Computed properties of Ta2PtAg3 (R-3m)

Ta2PtAg3 was modelled from Ta2PtAl3 (R-3m; itself a constructed crystal) by replacing Al by Ag.

Structure relaxed by r2SCAN in our DFT code. Also run on that structure: RPA@r2SCAN (VASP). Relaxed separately: the hybrid HSE06 (our DFT code) and PBEsol (our DFT code).

Computing times, on virtual CPUs of a shared Intel Xeon server
Method | k-points | One run
r2SCAN (our DFT code) | 9×9×9 | 2.4 min on 1 CPU
PBEsol (our DFT code) | 9×9×9 | 2.2 min on 1 CPU
r2SCAN-L (VASP) | 9×9×9 | not given
r2SCAN+SOC (our DFT code) | 9×9×9 | 3.4 min on 2 CPUs
HSEsol (our DFT code) | 7×7×7 | 1.7 min on 6 CPUs
HSE06 (our DFT code) | 7×7×7 | 2 min on 6 CPUs
RPA@r2SCAN (VASP) | n/a | not given
One run is the wall time to compute the 6-atom cell from scratch, at fixed geometry with those k-points, plus any analysis of its bands, orbitals and charges, which differs between methods. The RPA's time for a cell covers about twenty starts of its program, on the primitive cell and several k-meshes, which count as one run.

A machine-learned potential finds that this structure, once disturbed, distorts and gains at least 247 meV per atom. The RPA's numerical error is about 5 meV per atom in a crystal with a clear gap and 15 in one without, or at times three times that, so it doesn't resolve smaller differences. HSE06 tends to make a metal's bands too wide and its moments too large, so a GGA is often nearer to measurement. The density of states is a broadened average over interpolated bands, and can be 20% or more from the value at the Fermi level itself.

{"space_group": "R-3m (No. 166, hexagonal axes)", "abc_angstrom": [5.184, 5.184, 13.264], "angles": [90, 90, 120], "sites": [["Ag", "9d", 0, 0.5, 0.5], ["Ta", "6c", 0, 0, 0.3694], ["Pt", "3a", 0, 0, 0]]}

Property | Method and value
Formation energy (eV/atom) | r2SCAN gives 0.451, HSE06 gives 0.489, PBEsol gives 0.396, RPA@r2SCAN gives 0.452
Volume per atom (Å³) | r2SCAN gives 17.15, HSE06 gives 17.21, PBEsol gives 16.81
Bulk modulus (GPa) | PBEsol gives 183
Density of states at E_F (states/eV per atom) | r2SCAN gives 1.19, HSE06 gives 0.87, PBEsol gives 1.28
Shear modulus (GPa) | PBEsol gives 60
Debye temperature from elasticity (K) | PBEsol gives 265
Highest phonon at Γ (cm⁻¹) | r2SCAN gives 333, HSE06 gives 328, PBEsol gives 342

It has no band gap in r2SCAN. It has none in HSEsol or HSE06 either.

At 0 K, r2SCAN finds it unstable, with imaginary vibration at the zone centre (down to 55i cm⁻¹). In r2SCAN it is unstable against its elements.